Relaxed point defects in Li2BeH4 (Fd-3m)

Each is one defect in a periodic cell, named by the atoms that it adds and removes. Nearby atoms may have rearranged, and its site needn't be the most stable one. Unless it was free, the lattice is the bulk crystal's, which may come from another functional.

One interstitial H atom (Be16H65Li32, charge -1), loosely relaxed in r2SCAN+rVV10:
113
Lattice="7.4267 -7.4267 0 7.4267 0 7.4267 0 -7.4267 7.4267" pbc="T T T"
H 7.412 -7.431 1.74
H 3.775 -3.646 1.789
H 5.638 -5.498 1.925
H 1.926 -1.783 1.925
Be 6.515 -4.64 2.783
Be 2.785 -0.906 2.784
H 9.351 -7.49 3.645
H 7.352 -5.503 3.647
H 5.637 -3.783 3.641
H 3.644 -1.782 3.642
Li 7.438 -7.417 3.678
Li 3.711 -3.71 3.716
Li 5.569 -1.858 3.722
H 7.498 -9.356 3.78
H 5.498 -7.354 3.781
H 3.774 -5.635 3.779
H 1.79 -3.65 3.776
Be 8.354 -10.211 4.641
Be 4.641 -6.498 4.642
H 7.498 -11.073 5.497
H 9.218 -9.353 5.496
H 3.78 -7.355 5.496
H 5.496 -5.636 5.5
H 5.635 -9.218 5.632
H 7.365 -7.492 5.634
Li 9.323 -7.411 5.552
H 11.258 -7.434 5.576
H 1.927 -5.499 5.646
Li 7.433 -5.541 5.563
H 9.348 -5.503 5.633
H 3.644 -3.784 5.647
Li 5.569 -3.702 5.569
H 7.414 -3.599 5.57
Li 3.73 -1.852 5.573
H 5.636 -1.791 5.636
Be 6.499 -8.354 6.497
Be 2.786 -4.641 6.523
Be 10.213 -4.64 6.472
Be 6.496 -0.927 6.497
H 11.071 -5.498 7.349
H 9.354 -3.782 7.349
H 7.416 -13.111 7.425
Li 7.44 -11.173 7.437
H 9.35 -11.204 7.363
Li 9.318 -9.292 7.435
H 11.256 -9.272 7.418
H 7.364 -9.217 7.359
H 5.636 -7.489 7.361
H 13.063 -7.49 7.357
H 1.745 -7.432 7.422
Li 3.685 -7.419 7.432
Li 11.156 -7.428 7.421
Li 12.996 -5.58 7.426
H 3.648 -5.504 7.362
Li 5.555 -5.526 7.443
Li 7.42 -3.693 7.416
H 5.575 -3.593 7.415
Li 9.272 -1.854 7.421
H 7.364 -1.789 7.356
H 5.499 -11.072 7.496
H 3.781 -9.356 7.496
H 9.217 -7.352 7.495
H 7.495 -5.635 7.499
Be 8.256 -14.02 8.263
Be 12.166 -10.108 8.256
Be 4.641 -10.211 8.352
Be 8.353 -6.497 8.353
H 9.044 -13.237 9.057
H 11.385 -10.896 9.051
H 5.499 -9.353 9.213
H 13.004 -9.267 9.164
H 7.497 -7.353 9.214
H 9.217 -5.632 9.218
Li 11.111 -12.998 9.31
Li 9.31 -11.148 9.311
Li 7.435 -9.29 9.312
H 9.348 -9.211 9.346
H 3.652 -7.502 9.346
Li 5.562 -7.413 9.319
Li 12.996 -7.424 9.271
Li 11.138 -5.571 9.279
H 5.634 -5.505 9.349
Li 9.275 -3.71 9.279
Li 7.42 -1.848 9.261
H 7.358 -11.205 9.35
H 11.071 -7.499 9.353
H 7.347 -3.782 9.351
H 10.221 -12.066 10.209
Be 10.213 -8.375 10.21
Be 6.473 -4.641 10.21
Li 9.288 -12.959 11.113
Li 11.135 -11.16 11.112
H 13.068 -11.201 11.076
Li 12.987 -9.293 11.101
H 11.077 -9.214 11.071
H 9.354 -7.499 11.07
Li 9.275 -5.572 11.143
H 7.348 -5.5 11.069
Li 7.421 -7.434 11.159
H 7.413 -9.279 11.253
H 5.578 -7.44 11.256
H 11.383 -13.237 11.37
H 9.044 -10.903 11.368
Be 12.167 -14.024 12.164
Be 8.256 -10.119 12.158
H 13.003 -13.113 13.006
Li 12.988 -11.175 12.984
H 9.169 -9.279 12.998
Li 11.109 -9.294 12.984
Li 9.271 -7.429 12.999
Li 7.421 -5.589 13.004
H 11.077 -11.206 13.06
H 7.364 -7.493 13.064

One interstitial H atom (Be16H65Li32, charge +1), loosely relaxed in r2SCAN+rVV10:
113
Lattice="7.4267 -7.4267 0 7.4267 0 7.4267 0 -7.4267 7.4267" pbc="T T T"
H 7.373 -7.46 1.712
H 3.781 -3.637 1.798
Li 7.419 -9.329 1.917
Li 5.516 -7.421 1.938
Li 3.704 -5.555 1.869
H 5.638 -5.507 1.918
Li 1.869 -3.701 1.873
H 1.912 -1.765 1.917
Be 6.512 -4.655 2.774
Be 2.761 -0.892 2.776
H 9.331 -7.441 3.63
H 7.41 -5.514 3.609
H 5.665 -3.784 3.638
H 3.638 -1.749 3.632
Li 5.583 -9.268 3.737
Li 7.432 -7.425 3.705
Li 1.871 -5.55 3.728
Li 3.718 -3.705 3.718
H 7.496 -9.345 3.8
H 5.504 -7.35 3.806
H 3.783 -5.625 3.789
H 1.8 -3.634 3.791
Li 9.372 -5.52 3.885
Be 8.363 -10.204 4.649
Be 4.638 -6.485 4.651
Li 7.417 -12.94 5.524
H 7.501 -11.055 5.512
H 9.218 -9.34 5.509
H 3.784 -7.337 5.521
H 11.215 -7.349 5.512
H 5.506 -5.626 5.504
H 7.5 -3.639 5.506
Li 5.592 -11.107 5.59
Li 11.103 -9.289 5.564
Li 3.746 -9.246 5.604
H 5.634 -9.213 5.637
H 7.355 -7.493 5.636
Li 9.261 -7.437 5.58
Li 7.415 -5.581 5.567
Li 5.562 -3.739 5.568
H 5.596 -1.824 5.601
H 1.913 -5.508 5.665
H 9.35 -5.502 5.692
H 3.636 -3.792 5.676
Be 6.451 -1.02 6.399
Be 6.494 -8.352 6.5
Be 2.764 -4.651 6.538
Be 10.216 -4.631 6.531
H 7.369 -1.699 7.348
H 7.377 -13.145 7.398
Li 5.515 -12.916 7.429
Li 7.442 -11.16 7.434
H 9.338 -11.223 7.42
Li 1.902 -9.325 7.422
Li 9.252 -9.265 7.406
H 7.352 -9.22 7.358
H 5.617 -7.497 7.356
H 13.253 -7.488 7.36
H 1.659 -7.447 7.408
Li 11.096 -7.406 7.446
Li 5.58 -5.603 7.393
H 3.608 -5.496 7.446
H 11.072 -5.501 7.382
Li 7.446 -3.758 7.445
H 9.349 -3.777 7.383
H 5.509 -11.047 7.507
H 3.786 -9.33 7.515
H 11.214 -9.337 7.504
Li 3.66 -7.391 7.457
H 9.211 -7.361 7.487
H 7.489 -5.647 7.483
H 5.511 -3.642 7.506
Be 7.662 -14.558 7.729
Be 4.639 -10.201 8.368
Be 12.091 -10.185 8.359
Be 8.352 -6.498 8.352
H 9.403 -13.282 9.125
H 5.504 -9.346 9.227
H 12.942 -9.33 9.212
H 7.486 -7.368 9.2
H 9.209 -5.635 9.217
H 7.424 -11.254 9.344
H 11.243 -11.032 9.262
Li 9.394 -10.936 9.339
Li 7.408 -9.285 9.267
H 9.345 -9.146 9.346
Li 5.573 -7.454 9.254
H 5.742 -5.511 9.34
H 8.766 -12.896 9.353
H 11.073 -7.467 9.352
H 3.595 -7.399 9.355
Li 3.991 -5.439 9.389
H 7.392 -3.773 9.356
Be 10.216 -8.316 10.222
Be 6.547 -4.629 10.223
H 13.082 -11.208 11.071
Li 5.562 -9.281 11.114
H 11.074 -9.185 11.079
H 9.35 -7.465 11.076
Li 7.448 -7.404 11.089
H 7.392 -5.495 11.078
H 11.236 -13.022 11.235
H 9.247 -11.061 11.217
Li 11.161 -11.085 11.212
H 7.501 -9.345 11.211
H 5.511 -7.346 11.208
Be 12.088 -13.918 12.087
Be 8.363 -10.2 12.077
H 12.938 -13.063 12.944
H 9.22 -9.344 12.934
Li 9.325 -7.432 12.954
H 11.08 -11.196 13.098
H 7.368 -7.502 13.142
